Relaxed surfaces of CuRh3Te6 (R-3)

Miller indices refer to the conventional cell with roughly a = 7.0 Å, c = 16.0 Å. A slab's termination, or an adsorbate's site, needn't be the most stable one. Unless it was free, the lattice is the bulk crystal's, which may come from another functional.

A (0001) slab with C added as an adsorbate (1 C, 4 Cu, 12 Rh and 24 Te atoms), relaxed in RPBE with the first 27 atoms held:
41
Lattice="7.0968 0 0 0 12.292 0 0 0 25.4476" pbc="T T F"
Cu 0 12.287 6.219
Te 1.161 2.049 7.34
Te 4.731 12.279 7.332
Te 4.731 4.103 7.368
Te 1.162 6.139 7.387
Te 4.722 8.211 7.377
Te 1.19 10.251 7.352
Rh 3.558 2.046 8.664
Rh 7.065 4.097 8.725
Rh 3.539 6.155 8.681
Rh 7.073 8.199 8.68
Rh 3.569 10.247 8.725
Rh 7.091 12.287 8.849
Te 2.334 0.074 10.049
Te 5.849 2.012 10.024
Te 2.422 4.089 9.965
Te 5.902 6.183 9.963
Te 2.342 8.169 9.983
Te 5.938 10.223 10.043
Cu 0.062 4.065 11.471
Cu 3.486 10.276 11.477
Te 4.797 0.036 12.924
Te 1.214 1.975 12.898
Te 4.707 4.118 12.905
Te 1.207 6.172 12.965
Te 4.743 8.158 12.985
Te 1.127 10.251 12.983
Rh 3.546 2.06 14.097
Rh 7.084 4.045 14.196
Rh 3.599 6.139 14.262
Rh 3.621 10.348 14.256
Rh 0.135 8.11 14.367
Rh 6.842 11.981 14.6
C 5.34 10.768 14.996
Te 2.347 0.073 15.628
Te 2.357 4.106 15.578
Te 5.946 6.056 15.57
Te 2.532 8.196 15.597
Te 5.868 2.05 15.678
Te 6.671 9.831 16.344
Cu 3.531 2.123 16.755

A (0001) slab with C added as an adsorbate (1 C, 4 Cu, 12 Rh and 24 Te atoms), relaxed in RPBE with the first 27 atoms held:
41
Lattice="7.0968 0 0 0 12.292 0 0 0 25.4476" pbc="T T F"
Cu 0 12.287 6.219
Te 1.161 2.049 7.34
Te 4.731 12.279 7.332
Te 4.731 4.103 7.368
Te 1.162 6.139 7.387
Te 4.722 8.211 7.377
Te 1.19 10.251 7.352
Rh 3.558 2.046 8.664
Rh 7.065 4.097 8.725
Rh 3.539 6.155 8.681
Rh 7.073 8.199 8.68
Rh 3.569 10.247 8.725
Rh 7.091 12.287 8.849
Te 2.334 0.074 10.049
Te 5.849 2.012 10.024
Te 2.422 4.089 9.965
Te 5.902 6.183 9.963
Te 2.342 8.169 9.983
Te 5.938 10.223 10.043
Cu 0.062 4.065 11.471
Cu 3.486 10.276 11.477
Te 4.797 0.036 12.924
Te 1.214 1.975 12.898
Te 4.707 4.118 12.905
Te 1.207 6.172 12.965
Te 4.743 8.158 12.985
Te 1.127 10.251 12.983
Rh 7.031 4.122 14.188
Rh 3.55 6.169 14.247
Rh 3.627 10.254 14.223
Rh 3.534 2.092 14.321
Rh 0.034 8.166 14.255
Rh 7.082 12.276 14.275
Te 2.249 4.217 15.543
Te 5.908 6.146 15.561
Te 2.4 8.222 15.573
Te 5.972 10.203 15.571
Te 5.973 1.855 15.744
Te 2.557 12.132 15.741
C 3.919 1.437 16.304
Cu 3.142 2.759 17.387

A (0001) slab with C added as an adsorbate (1 C, 4 Cu, 12 Rh and 24 Te atoms), relaxed in RPBE with the first 27 atoms held:
41
Lattice="7.0968 0 0 0 12.292 0 0 0 25.4476" pbc="T T F"
Cu 0 12.287 6.219
Te 1.161 2.049 7.34
Te 4.731 12.279 7.332
Te 4.731 4.103 7.368
Te 1.162 6.139 7.387
Te 4.722 8.211 7.377
Te 1.19 10.251 7.352
Rh 3.558 2.046 8.664
Rh 7.065 4.097 8.725
Rh 3.539 6.155 8.681
Rh 7.073 8.199 8.68
Rh 3.569 10.247 8.725
Rh 7.091 12.287 8.849
Te 2.334 0.074 10.049
Te 5.849 2.012 10.024
Te 2.422 4.089 9.965
Te 5.902 6.183 9.963
Te 2.342 8.169 9.983
Te 5.938 10.223 10.043
Cu 0.062 4.065 11.471
Cu 3.486 10.276 11.477
Te 4.797 0.036 12.924
Te 1.214 1.975 12.898
Te 4.707 4.118 12.905
Te 1.207 6.172 12.965
Te 4.743 8.158 12.985
Te 1.127 10.251 12.983
Rh 0.091 4.062 14.198
Rh 0.046 8.215 14.248
Rh 3.586 10.264 14.191
Rh 0.082 0.023 14.317
Rh 3.26 2.224 14.358
Rh 3.63 6.208 14.365
C 1.669 3.213 15.25
Te 6.038 6.185 15.618
Te 2.408 8.269 15.558
Te 5.94 10.262 15.568
Te 2.511 12.271 15.561
Cu 5.085 3.601 15.779
Te 7.051 2.02 16.14
Te 2.865 4.566 16.43

A (0001) slab (4 Cu, 12 Rh and 24 Te atoms), relaxed in RPBE with the first 27 atoms held:
40
Lattice="7.0968 0 0 0 12.292 0 0 0 25.4476" pbc="T T F"
Cu 0 12.287 6.219
Te 1.161 2.049 7.34
Te 4.731 12.279 7.332
Te 4.731 4.103 7.368
Te 1.162 6.139 7.387
Te 4.722 8.211 7.377
Te 1.19 10.251 7.352
Rh 3.558 2.046 8.664
Rh 7.065 4.097 8.725
Rh 3.539 6.155 8.681
Rh 7.073 8.199 8.68
Rh 3.569 10.247 8.725
Rh 7.091 12.287 8.849
Te 2.334 0.074 10.049
Te 5.849 2.012 10.024
Te 2.422 4.089 9.965
Te 5.902 6.183 9.963
Te 2.342 8.169 9.983
Te 5.938 10.223 10.043
Cu 0.062 4.065 11.471
Cu 3.486 10.276 11.477
Te 4.797 0.036 12.924
Te 1.214 1.975 12.898
Te 4.707 4.118 12.905
Te 1.207 6.172 12.965
Te 4.743 8.158 12.985
Te 1.127 10.251 12.983
Rh 3.554 2.053 14.101
Rh 7.076 4.095 14.222
Rh 3.582 10.242 14.227
Rh 7.087 0.002 14.285
Rh 3.573 6.143 14.273
Rh 0.013 8.186 14.273
Te 2.389 -0.001 15.608
Te 5.916 2.063 15.615
Te 2.358 4.089 15.596
Te 5.925 6.13 15.57
Te 2.388 8.202 15.563
Te 5.915 10.238 15.584
Cu 3.549 2.056 16.728

A (0001) slab with CH3 added as an adsorbate (1 C, 4 Cu, 3 H, 12 Rh and 24 Te atoms), relaxed in RPBE with the first 27 atoms held:
44
Lattice="7.0968 0 0 0 12.292 0 0 0 25.4476" pbc="T T F"
Cu 0 12.287 6.219
Te 1.161 2.049 7.34
Te 4.731 12.279 7.332
Te 4.731 4.103 7.368
Te 1.162 6.139 7.387
Te 4.722 8.211 7.377
Te 1.19 10.251 7.352
Rh 3.558 2.046 8.664
Rh 7.065 4.097 8.725
Rh 3.539 6.155 8.681
Rh 7.073 8.199 8.68
Rh 3.569 10.247 8.725
Rh 7.091 12.287 8.849
Te 2.334 0.074 10.049
Te 5.849 2.012 10.024
Te 2.422 4.089 9.965
Te 5.902 6.183 9.963
Te 2.342 8.169 9.983
Te 5.938 10.223 10.043
Cu 0.062 4.065 11.471
Cu 3.486 10.276 11.477
Te 4.797 0.036 12.924
Te 1.214 1.975 12.898
Te 4.707 4.118 12.905
Te 1.207 6.172 12.965
Te 4.743 8.158 12.985
Te 1.127 10.251 12.983
Rh 3.551 2.053 14.225
Rh 7.078 4.105 14.233
Rh 3.583 10.236 14.242
Rh 3.576 6.149 14.287
Rh 0.017 8.187 14.277
Rh 7.09 12.284 14.296
Te 2.357 4.094 15.547
Te 5.914 2.062 15.553
Te 5.928 6.137 15.57
Te 2.389 8.202 15.573
Te 5.919 10.233 15.584
Te 2.389 12.289 15.56
Cu 3.556 2.061 16.879
C 3.558 2.082 18.831
H 4.089 1.19 19.19
H 2.518 2.073 19.184
H 4.068 2.992 19.174

A (0001) slab with CH3 added as an adsorbate (1 C, 4 Cu, 3 H, 12 Rh and 24 Te atoms), relaxed in RPBE with the first 27 atoms held:
44
Lattice="7.0968 0 0 0 12.292 0 0 0 25.4476" pbc="T T F"
Cu 0 12.287 6.219
Te 1.161 2.049 7.34
Te 4.731 12.279 7.332
Te 4.731 4.103 7.368
Te 1.162 6.139 7.387
Te 4.722 8.211 7.377
Te 1.19 10.251 7.352
Rh 3.558 2.046 8.664
Rh 7.065 4.097 8.725
Rh 3.539 6.155 8.681
Rh 7.073 8.199 8.68
Rh 3.569 10.247 8.725
Rh 7.091 12.287 8.849
Te 2.334 0.074 10.049
Te 5.849 2.012 10.024
Te 2.422 4.089 9.965
Te 5.902 6.183 9.963
Te 2.342 8.169 9.983
Te 5.938 10.223 10.043
Cu 0.062 4.065 11.471
Cu 3.486 10.276 11.477
Te 4.797 0.036 12.924
Te 1.214 1.975 12.898
Te 4.707 4.118 12.905
Te 1.207 6.172 12.965
Te 4.743 8.158 12.985
Te 1.127 10.251 12.983
Rh 3.558 2.056 14.107
Rh 7.082 4.099 14.226
Rh 0.001 0.002 14.29
Rh 3.583 6.113 14.312
Rh 7.064 8.185 14.311
Rh 3.596 10.277 14.269
Te 2.379 8.204 15.492
Te 2.396 0.023 15.616
Te 5.929 2.064 15.618
Te 2.363 4.069 15.607
Te 5.928 6.109 15.604
Te 5.919 10.265 15.617
Cu 3.58 2.054 16.741
C 2.374 8.237 17.695
H 1.915 7.306 18.041
H 3.41 8.318 18.036
H 1.787 9.106 18.009
